Relaxed structures: P4mm BaTiO3(100) on P42/m PdS(001)

5 cells of BaTiO3(100) on 2 of PdS(001), with [012] along [110]; the film is strained by +2.6% and +1.0% in the plane and −0.9% along its normal. The learned potential PET-MAD placed the film on the substrate, for up to three pairs of terminations. DFT then relaxed up to 6 Å on each side of the interface, with the rest of the substrate held and the rest of the film rigid, and the same atoms of each slab alone.

The interface (25 Ba, 75 O, 56 Pd, 56 S and 25 Ti atoms), relaxed in r2SCAN+rVV10:
237
Lattice="6.4478 6.4478 0 -6.4478 6.4478 0 0 0 56" pbc="T T F"
Pd -2.421 5.807 7.371
Pd 3.247 3.256 7.73
Pd -3.042 3.174 7.786
S -0.838 4.191 7.793
S 2.305 5.372 7.96
S -4.455 5.189 8.088
Pd 0.211 6.353 8.122
S 4.331 7.507 8.06
Pd -0.005 0.051 8.189
S -1.879 7.766 8.241
S 1.319 1.99 8.348
S -1.201 10.928 8.345
S 1.331 8.425 8.352
Pd 0.001 3.245 9.786
Pd 3.51 4.945 9.93
Pd 0.03 9.654 9.869
Pd -3.1 4.891 9.966
Pd 3.013 7.947 9.962
Pd -3.446 8.016 9.986
S 1.186 2.03 11.411
S -1.254 4.435 11.359
S 1.229 8.422 11.437
S -1.199 10.885 11.43
Pd -0.014 6.425 11.569
Pd -6.44 6.451 11.593
S 1.987 5.209 11.707
S -1.981 7.683 11.746
S 4.48 7.674 11.743
S -4.461 5.212 11.754
Pd -1.661 3.022 13.233
Pd 1.661 3.426 13.233
Pd -3.224 6.448 13.233
Pd 3.224 6.448 13.233
Pd -1.661 9.47 13.233
Pd 1.661 9.874 13.233
S -4.464 5.201 14.748
S 1.984 5.201 14.748
S -1.984 7.695 14.748
S 4.464 7.695 14.748
Pd 0 0 14.887
Pd 0 6.448 14.887
S 1.247 1.984 15.026
S -1.247 4.464 15.026
S 1.247 8.431 15.026
S -1.247 10.912 15.026
Pd 0 3.224 16.541
Pd -3.022 4.787 16.541
Pd 3.426 4.787 16.541
Pd -3.426 8.108 16.541
Pd 3.022 8.108 16.541
Pd 0 9.672 16.541
S 1.247 1.984 18.056
S -1.247 4.464 18.056
S 1.247 8.431 18.056
S -1.247 10.912 18.056
Pd 0 0 18.195
Pd 0 6.448 18.195
S -4.464 5.201 18.334
S 1.984 5.201 18.334
S -1.984 7.695 18.334
S 4.464 7.695 18.334
Pd -1.661 3.022 19.849
Pd 1.661 3.426 19.849
Pd -3.224 6.448 19.849
Pd 3.224 6.448 19.849
Pd -1.661 9.47 19.849
Pd 1.661 9.874 19.849
S -4.464 5.201 21.363
S 1.984 5.201 21.363
S -1.984 7.695 21.363
S 4.464 7.695 21.363
Pd 0 0 21.502
Pd 0 6.448 21.502
S 1.247 1.984 21.641
S -1.247 4.464 21.641
S 1.247 8.431 21.641
S -1.247 10.912 21.641
Pd 0 3.224 23.156
Pd -3.022 4.787 23.156
Pd 3.426 4.787 23.156
Pd -3.426 8.108 23.156
Pd 3.022 8.108 23.156
Pd 0 9.672 23.156
S 1.245 1.978 24.643
S -1.252 4.464 24.68
S 1.257 8.438 24.705
S -1.224 10.913 24.667
Pd -6.429 6.443 24.819
Pd -0.001 6.443 24.763
S 1.979 5.224 24.907
S -1.994 7.64 24.938
S 4.488 7.72 24.922
S -4.46 5.174 25.005
Pd 1.559 3.462 26.362
Pd 3.265 6.427 26.414
Pd -1.421 9.373 26.39
Pd -1.6 3.002 26.495
Pd -3.206 6.403 26.514
Pd 1.655 9.893 26.583
S 4.521 7.597 27.882
S 2.105 5.188 27.992
S -1.877 7.645 27.99
S 1.295 1.972 28.116
S -4.423 5.18 28.095
Pd 0.007 12.805 28.094
Pd 0.138 6.441 28.267
S -0.992 10.655 28.279
S -1.158 4.406 28.418
S 1.358 8.522 28.516
Pd -3.076 9.631 28.586
Pd 0.513 3.427 29.635
Pd 3.405 8.465 29.581
O -1.389 1.878 30.917
Ti 0.352 9.325 30.917
O 2.351 3.23 30.996
Ti -2.129 4.311 31
O 3.8 5.872 31.049
O -2.667 5.997 31.017
O -1.247 8.617 31.02
O 2.665 9.852 31.008
O -0.044 4.735 31.131
Ti 1.824 5.497 31.123
Ti 5.551 6.528 31.094
O -5.217 7.196 31.077
O 1.287 7.168 31.12
Ti -3.581 7.88 31.075
O -0.059 11.106 31.087
Ba 0.438 2.765 32.937
O -1.993 4.075 32.934
Ba -4.68 5.305 32.924
O 5.702 6.584 32.946
Ba -0.773 6.709 32.896
O -3.303 7.883 32.937
Ba 3.096 8.002 32.945
Ba -2.106 10.44 32.904
O 1.908 5.288 32.977
O 0.602 9.2 32.957
O -1.357 2.023 34.919
O 2.497 3.309 34.924
Ti -2.175 4.146 34.921
O -0.028 4.705 34.924
Ti 1.683 5.41 34.944
O -2.647 5.926 34.928
O 3.836 5.981 34.937
O 1.224 7.193 34.918
O -5.19 7.265 34.917
Ti -3.486 7.97 34.941
O -1.321 8.569 34.914
Ti 0.391 9.278 34.889
O 2.567 9.876 34.927
O -0.085 11.076 34.922
Ti 5.54 6.67 34.952
Ba 0.473 2.779 36.883
O -1.991 4.025 36.881
O 1.877 5.314 36.881
Ba -4.686 5.358 36.883
Ba -0.817 6.647 36.883
O 5.746 6.604 36.881
O -3.281 7.894 36.881
Ba 3.052 7.937 36.883
O 0.588 9.183 36.881
Ba -2.106 10.516 36.883
O -1.361 2.04 38.853
O 2.508 3.329 38.853
Ti -2.193 4.11 38.856
O -0.016 4.702 38.852
Ti 1.676 5.399 38.856
O -2.65 5.908 38.853
O 3.853 5.991 38.852
Ti 5.545 6.689 38.856
O 1.218 7.198 38.853
O -5.174 7.281 38.852
Ti -3.483 7.978 38.856
O -1.306 8.571 38.852
Ti 0.386 9.268 38.856
O 2.563 9.86 38.852
O -0.071 11.067 38.853
Ba 0.473 2.779 40.824
O -1.991 4.025 40.822
O 1.877 5.314 40.822
Ba -4.686 5.358 40.824
Ba -0.817 6.647 40.824
O 5.746 6.604 40.822
O -3.281 7.894 40.822
Ba 3.052 7.937 40.824
O 0.588 9.183 40.822
Ba -2.106 10.516 40.824
O -1.361 2.04 42.794
O 2.508 3.329 42.794
Ti -2.193 4.11 42.797
O -0.016 4.702 42.794
Ti 1.676 5.399 42.797
O -2.65 5.908 42.794
O 3.853 5.991 42.794
Ti 5.545 6.689 42.797
O 1.218 7.198 42.794
O -5.174 7.281 42.794
Ti -3.483 7.978 42.797
O -1.306 8.571 42.794
Ti 0.386 9.268 42.797
O 2.563 9.86 42.794
O -0.071 11.067 42.794
Ba 0.473 2.783 44.738
O -1.991 4.021 44.746
O 1.878 5.31 44.746
Ba -4.686 5.362 44.738
O 5.747 6.6 44.746
Ba -0.817 6.652 44.738
O -3.28 7.889 44.746
Ba 3.052 7.941 44.738
O 0.589 9.179 44.746
Ba -2.106 10.52 44.738
O -1.381 2.057 46.752
O 2.488 3.347 46.752
Ti -2.165 4.102 46.768
O -0.055 4.705 46.751
Ti 1.704 5.392 46.768
O -2.671 5.926 46.752
O 3.814 5.995 46.751
Ti 5.572 6.681 46.768
O 1.198 7.215 46.752
O -5.213 7.284 46.751
Ti -3.454 7.971 46.768
O -1.344 8.574 46.751
Ti 0.414 9.26 46.768
O 2.524 9.863 46.751
O -0.091 11.084 46.752
Ba 0.46 2.792 48.58
O -1.984 4.015 48.64
O 1.885 5.305 48.64
Ba -4.698 5.371 48.58
O 5.754 6.594 48.64
Ba -0.83 6.66 48.58
O -3.273 7.884 48.64
Ba 3.039 7.95 48.58
O 0.595 9.173 48.64
Ba -2.119 10.529 48.58

The strained slab of P4mm BaTiO3(100) alone (25 Ba, 75 O and 25 Ti atoms), relaxed in r2SCAN+rVV10:
125
Lattice="6.4478 6.4478 0 -6.4478 6.4478 0 0 0 30.72" pbc="T T F"
O -1.285 1.978 6.539
O 2.583 3.276 6.541
O 0.055 4.666 6.54
O -2.573 5.853 6.54
O 3.921 5.955 6.542
O 1.293 7.14 6.541
O -5.096 7.249 6.541
O -1.232 8.539 6.538
O 2.636 9.828 6.539
O 0.003 11.015 6.538
Ti -2.162 4.103 6.649
Ti 5.571 6.673 6.649
Ti -3.451 7.973 6.649
Ti 0.416 9.263 6.648
Ti 1.705 5.389 6.65
Ba 0.505 2.763 8.412
Ba -4.65 5.347 8.413
Ba -0.782 6.636 8.414
Ba 3.086 7.925 8.412
Ba -2.074 10.502 8.419
O -1.973 4.005 8.506
O 1.894 5.294 8.507
O 5.764 6.582 8.506
O -3.26 7.876 8.506
O 0.606 9.167 8.504
O -1.341 2.022 10.475
O 2.527 3.312 10.476
Ti -2.18 4.108 10.491
O -0.008 4.689 10.477
Ti 1.687 5.397 10.491
O -2.631 5.892 10.475
O 3.862 5.977 10.477
Ti 5.556 6.686 10.491
O 1.238 7.182 10.475
O -5.165 7.267 10.476
Ti -3.47 7.976 10.491
O -1.295 8.557 10.477
Ti 0.399 9.266 10.492
O 2.572 9.847 10.476
O -0.052 11.05 10.476
Ba 0.488 2.768 12.436
O -1.976 4.014 12.434
Ba -4.671 5.347 12.436
O 1.892 5.303 12.434
Ba -0.802 6.636 12.436
O 5.761 6.593 12.434
O -3.266 7.883 12.434
Ba 3.067 7.926 12.436
O 0.603 9.172 12.434
Ba -2.091 10.505 12.436
O -1.346 2.029 14.406
O 2.523 3.318 14.406
Ti -2.178 4.099 14.409
O -0.001 4.691 14.405
Ti 1.691 5.388 14.409
O -2.635 5.897 14.406
O 3.868 5.981 14.405
Ti 5.559 6.678 14.409
O 1.233 7.187 14.406
O -5.159 7.27 14.405
Ti -3.467 7.967 14.409
O -1.291 8.56 14.405
Ti 0.401 9.257 14.409
O 2.578 9.849 14.405
O -0.056 11.056 14.406
Ba 0.488 2.768 16.377
O -1.976 4.014 16.375
Ba -4.671 5.347 16.377
O 1.892 5.303 16.375
Ba -0.802 6.636 16.377
O 5.761 6.593 16.375
O -3.266 7.883 16.375
Ba 3.067 7.926 16.377
O 0.603 9.172 16.375
Ba -2.091 10.505 16.377
O -1.346 2.029 18.347
O 2.523 3.318 18.347
Ti -2.178 4.099 18.35
O -0.001 4.691 18.346
Ti 1.691 5.388 18.35
O -2.635 5.897 18.347
O 3.868 5.981 18.346
Ti 5.559 6.678 18.35
O 1.233 7.187 18.347
O -5.159 7.27 18.346
Ti -3.467 7.967 18.35
O -1.291 8.56 18.346
Ti 0.401 9.257 18.35
O 2.578 9.849 18.346
O -0.056 11.056 18.347
Ba 0.488 2.772 20.291
O -1.976 4.01 20.299
O 1.893 5.299 20.299
Ba -4.67 5.351 20.291
Ba -0.802 6.641 20.291
O 5.762 6.589 20.299
O -3.265 7.878 20.299
Ba 3.067 7.93 20.291
O 0.604 9.168 20.299
Ba -2.091 10.509 20.291
O -1.366 2.046 22.305
O 2.503 3.336 22.305
Ti -2.15 4.091 22.32
O -0.04 4.694 22.304
Ti 1.719 5.381 22.32
O -2.656 5.915 22.305
O 3.829 5.984 22.304
Ti 5.587 6.67 22.32
O 1.213 7.204 22.305
O -5.198 7.273 22.304
Ti -3.439 7.96 22.32
O -1.329 8.563 22.304
Ti 0.429 9.249 22.32
O 2.539 9.852 22.304
O -0.076 11.073 22.305
Ba 0.475 2.781 24.133
Ba -4.683 5.36 24.133
Ba -0.815 6.649 24.133
Ba 3.054 7.939 24.133
Ba -2.104 10.518 24.133
O -1.969 4.004 24.192
O 1.9 5.294 24.192
O 5.769 6.583 24.192
O -3.258 7.873 24.192
O 0.61 9.162 24.192

The interface (25 Ba, 75 O, 56 Pd, 56 S and 25 Ti atoms), relaxed in r2SCAN+rVV10:
237
Lattice="6.4478 6.4478 0 -6.4478 6.4478 0 0 0 56" pbc="T T F"
Pd -2.421 5.807 7.108
Pd -3.042 3.174 7.522
Pd 3.247 3.256 7.467
S -0.838 4.191 7.53
S 2.305 5.372 7.697
S -4.455 5.189 7.825
S 4.331 7.507 7.797
Pd -0.005 0.051 7.925
Pd 0.211 6.353 7.859
S -1.879 7.766 7.977
S 1.319 1.99 8.084
S 1.331 8.425 8.089
S -1.201 10.928 8.082
Pd 0.001 3.245 9.523
Pd 0.03 9.654 9.605
Pd -3.1 4.891 9.703
Pd 3.51 4.945 9.667
Pd 3.013 7.947 9.699
Pd -3.446 8.016 9.723
S 1.186 2.03 11.148
S -1.254 4.435 11.096
S 1.229 8.422 11.173
S -1.199 10.885 11.166
Pd -0.014 6.425 11.306
Pd -6.44 6.451 11.33
S 1.987 5.209 11.444
S -4.461 5.212 11.49
S -1.981 7.683 11.482
S 4.48 7.674 11.479
Pd -1.661 3.022 12.97
Pd 1.661 3.426 12.97
Pd -3.224 6.448 12.97
Pd 3.224 6.448 12.97
Pd -1.661 9.47 12.97
Pd 1.661 9.874 12.97
S -4.464 5.201 14.485
S 1.984 5.201 14.485
S -1.984 7.695 14.485
S 4.464 7.695 14.485
Pd 0 0 14.624
Pd 0 6.448 14.624
S 1.247 1.984 14.762
S -1.247 4.464 14.762
S 1.247 8.431 14.762
S -1.247 10.912 14.762
Pd 0 3.224 16.277
Pd -3.022 4.787 16.277
Pd 3.426 4.787 16.277
Pd -3.426 8.108 16.277
Pd 3.022 8.108 16.277
Pd 0 9.672 16.277
S 1.247 1.984 17.792
S -1.247 4.464 17.792
S 1.247 8.431 17.792
S -1.247 10.912 17.792
Pd 0 0 17.931
Pd 0 6.448 17.931
S -4.464 5.201 18.07
S 1.984 5.201 18.07
S -1.984 7.695 18.07
S 4.464 7.695 18.07
Pd -1.661 3.022 19.585
Pd 1.661 3.426 19.585
Pd -3.224 6.448 19.585
Pd 3.224 6.448 19.585
Pd -1.661 9.47 19.585
Pd 1.661 9.874 19.585
S -4.464 5.201 21.1
S 1.984 5.201 21.1
S -1.984 7.695 21.1
S 4.464 7.695 21.1
Pd 0 0 21.239
Pd 0 6.448 21.239
S 1.247 1.984 21.378
S -1.247 4.464 21.378
S 1.247 8.431 21.378
S -1.247 10.912 21.378
Pd 0 3.224 22.893
Pd -3.022 4.787 22.893
Pd 3.426 4.787 22.893
Pd -3.426 8.108 22.893
Pd 3.022 8.108 22.893
Pd 0 9.672 22.893
S 1.262 1.986 24.382
S -1.234 4.462 24.404
S 1.225 8.421 24.402
S -1.248 10.906 24.429
Pd -6.439 6.44 24.533
Pd -0.005 6.449 24.535
S -4.463 5.193 24.695
S 1.992 5.238 24.665
S -1.986 7.69 24.712
S 4.468 7.671 24.663
Pd -1.483 2.946 26.143
Pd 1.707 3.454 26.132
Pd -3.161 6.371 26.224
Pd 3.221 6.453 26.197
Pd 1.473 9.89 26.181
Pd -1.598 9.455 26.261
S -1.918 7.628 27.735
S 4.466 7.681 27.716
S 1.33 1.878 27.754
S -4.447 5.113 27.753
S 2.094 5.171 27.766
Pd 0.002 12.767 27.837
Pd 0.125 6.4 27.923
S -1.049 4.264 28.064
S 1.138 8.553 28.114
S -1.36 10.89 28.094
Pd 3.227 9.608 28.376
Pd -3.499 8.237 29.293
Pd 0.246 2.853 29.4
Ba -0.154 9.431 31.148
Ba 2.466 4.476 31.248
O -2.775 8.323 31.183
O -0.319 3.174 31.287
O -4.113 4.389 31.339
Ba -1.519 5.609 31.259
Ba -5.429 6.689 31.35
O 1.052 6.98 31.327
Ba 3.679 8.139 31.309
O 4.917 5.727 31.366
O 1.671 2.477 33.123
O -0.817 1.22 33.207
Ti -0.135 2.961 33.231
O -2.198 3.733 33.209
Ti -4.023 4.189 33.176
O 0.42 5.065 33.198
Ti 4.988 5.486 33.197
O 2.945 6.31 33.222
O -3.431 6.396 33.159
Ti 1.115 6.822 33.162
O -0.945 7.632 33.158
Ti -2.745 8.133 33.209
O 1.734 8.904 33.21
O -2.166 10.205 33.19
O 0.366 11.438 33.228
O -2.828 8.268 35.148
O -0.21 3.114 35.168
Ba 2.385 4.326 35.186
O -4.102 4.418 35.204
Ba -1.485 5.591 35.178
O 4.915 5.701 35.206
Ba -5.353 6.857 35.187
O 1.028 6.99 35.211
Ba 3.668 8.158 35.188
Ba -0.177 9.455 35.181
O -0.849 1.224 37.142
O 1.647 2.458 37.142
Ti -0.151 2.916 37.145
O -2.222 3.748 37.142
Ti -4.02 4.205 37.145
O 0.441 5.093 37.142
Ti 5.007 5.495 37.145
O 2.937 6.327 37.142
O -3.428 6.382 37.142
Ti 1.138 6.785 37.145
O -0.932 7.617 37.142
Ti -2.731 8.074 37.145
O 1.73 8.961 37.142
O -2.138 10.251 37.142
O 0.358 11.486 37.142
O -0.236 3.117 39.111
Ba 2.386 4.292 39.113
O -4.105 4.407 39.111
Ba -1.483 5.581 39.113
O 4.922 5.697 39.111
Ba -5.351 6.871 39.113
O 1.053 6.986 39.111
Ba 3.676 8.161 39.113
O -2.815 8.276 39.111
Ba -0.193 9.45 39.113
O -0.849 1.224 41.083
O 1.647 2.458 41.083
Ti -0.151 2.916 41.086
O -2.222 3.748 41.083
Ti -4.02 4.205 41.086
O 0.441 5.093 41.083
Ti 5.007 5.495 41.086
O 2.937 6.327 41.083
O -3.428 6.382 41.083
Ti 1.138 6.785 41.086
O -0.932 7.617 41.083
Ti -2.731 8.074 41.086
O 1.73 8.961 41.083
O -2.138 10.251 41.083
O 0.358 11.486 41.083
O -0.236 3.117 43.052
Ba 2.386 4.292 43.054
O -4.105 4.407 43.052
Ba -1.483 5.581 43.054
O 4.922 5.697 43.052
Ba -5.351 6.871 43.054
O 1.053 6.986 43.052
Ba 3.676 8.161 43.054
O -2.815 8.276 43.052
Ba -0.193 9.45 43.054
O -0.849 1.223 45.011
O 1.639 2.463 45.013
Ti -0.145 2.914 44.997
O -2.229 3.753 45.013
Ti -4.014 4.204 44.997
O 0.441 5.092 45.011
Ti 5.013 5.494 44.997
O 2.929 6.332 45.013
O -3.428 6.381 45.011
Ti 1.144 6.783 44.997
O -0.94 7.622 45.013
Ti -2.725 8.073 44.997
O 1.73 8.96 45.011
O -2.138 10.25 45.011
O 0.35 11.49 45.013
O -0.243 3.118 46.977
O -4.112 4.407 46.977
O 4.915 5.697 46.977
O 1.046 6.986 46.977
O -2.822 8.276 46.977
Ba 2.385 4.305 47.074
Ba -1.483 5.595 47.074
Ba -5.352 6.884 47.074
Ba 3.675 8.174 47.074
Ba -0.194 9.463 47.074
Ti -0.149 2.928 48.839
Ti -4.018 4.218 48.839
Ti 5.009 5.507 48.839
Ti 1.141 6.797 48.839
Ti -2.728 8.086 48.839
O -0.866 1.28 48.953
O 1.602 2.514 48.955
O -2.267 3.803 48.955
O 0.424 5.149 48.953
O -3.445 6.438 48.953
O 2.891 6.382 48.955
O -0.978 7.672 48.955
O 1.713 9.018 48.953
O -2.156 10.307 48.953
O 0.312 11.541 48.955

The strained slab of P4mm BaTiO3(100) alone (25 Ba, 75 O and 25 Ti atoms), relaxed in r2SCAN+rVV10:
125
Lattice="6.4478 6.4478 0 -6.4478 6.4478 0 0 0 30.72" pbc="T T F"
O -0.229 3.129 6.528
O -4.098 4.419 6.528
O 4.929 5.709 6.528
O 1.06 6.997 6.528
O -2.808 8.287 6.528
Ba 2.408 4.295 6.593
Ba -1.461 5.584 6.592
Ba -5.331 6.873 6.592
Ba 3.697 8.163 6.593
Ba -0.173 9.453 6.593
O -0.834 1.195 8.422
O 1.68 2.45 8.422
Ti -0.146 2.956 8.404
O -2.189 3.74 8.421
Ti -4.016 4.245 8.404
O 0.455 5.063 8.422
Ti 5.012 5.535 8.405
O 2.969 6.319 8.421
O -3.413 6.354 8.422
Ti 1.142 6.824 8.404
O -0.899 7.608 8.422
Ti -2.727 8.113 8.404
O 1.745 8.932 8.422
O -2.123 10.223 8.422
O 0.39 11.477 8.422
O -0.225 3.124 10.42
Ba 2.402 4.306 10.437
O -4.094 4.414 10.42
Ba -1.467 5.595 10.437
O 4.933 5.704 10.42
Ba -5.336 6.885 10.437
O 1.064 6.993 10.42
Ba 3.691 8.175 10.437
O -2.804 8.283 10.42
Ba -0.178 9.463 10.437
O -0.835 1.232 12.376
O 1.661 2.466 12.376
Ti -0.137 2.924 12.379
O -2.208 3.756 12.376
Ti -4.006 4.213 12.379
O 0.455 5.101 12.376
Ti 5.021 5.503 12.379
O 2.951 6.335 12.376
O -3.414 6.39 12.376
Ti 1.152 6.792 12.379
O -0.918 7.625 12.376
Ti -2.717 8.082 12.379
O 1.744 8.969 12.376
O -2.124 10.259 12.376
O 0.372 11.493 12.376
O -0.222 3.125 14.345
Ba 2.4 4.3 14.347
O -4.091 4.415 14.345
Ba -1.469 5.589 14.347
O 4.936 5.705 14.345
Ba -5.337 6.879 14.347
O 1.067 6.994 14.345
Ba 3.69 8.168 14.347
O -2.801 8.284 14.345
Ba -0.179 9.458 14.347
O -0.835 1.232 16.317
O 1.661 2.466 16.317
Ti -0.137 2.924 16.32
O -2.208 3.756 16.317
Ti -4.006 4.213 16.32
O 0.455 5.101 16.317
Ti 5.021 5.503 16.32
O 2.951 6.335 16.317
O -3.414 6.39 16.317
Ti 1.152 6.792 16.32
O -0.918 7.625 16.317
Ti -2.717 8.082 16.32
O 1.744 8.969 16.317
O -2.124 10.259 16.317
O 0.372 11.493 16.317
O -0.222 3.125 18.286
Ba 2.4 4.3 18.288
O -4.091 4.415 18.286
Ba -1.469 5.589 18.288
O 4.936 5.705 18.286
Ba -5.337 6.879 18.288
O 1.067 6.994 18.286
Ba 3.69 8.168 18.288
O -2.801 8.284 18.286
Ba -0.179 9.458 18.288
O -0.835 1.231 20.245
O 1.653 2.471 20.247
Ti -0.131 2.922 20.231
O -2.215 3.761 20.247
Ti -4 4.212 20.231
O 0.455 5.1 20.245
Ti 5.027 5.501 20.231
O 2.943 6.34 20.247
O -3.414 6.389 20.245
Ti 1.158 6.791 20.231
O -0.926 7.63 20.247
Ti -2.71 8.081 20.231
O 1.744 8.968 20.245
O -2.124 10.258 20.245
O 0.364 11.498 20.247
O -0.229 3.126 22.211
O -4.098 4.415 22.211
O 4.929 5.705 22.211
O 1.06 6.994 22.211
O -2.808 8.284 22.211
Ba 2.399 4.313 22.308
Ba -1.469 5.602 22.308
Ba -5.338 6.892 22.308
Ba 3.689 8.182 22.308
Ba -0.18 9.471 22.308
Ti -0.135 2.936 24.073
Ti -4.004 4.226 24.073
Ti 5.023 5.515 24.073
Ti 1.155 6.805 24.073
Ti -2.714 8.094 24.073
O -0.852 1.288 24.187
O 1.616 2.522 24.189
O -2.253 3.811 24.189
O 0.438 5.157 24.187
O -3.431 6.446 24.187
O 2.905 6.39 24.189
O -0.964 7.68 24.189
O 1.727 9.025 24.187
O -2.141 10.315 24.187
O 0.326 11.549 24.189
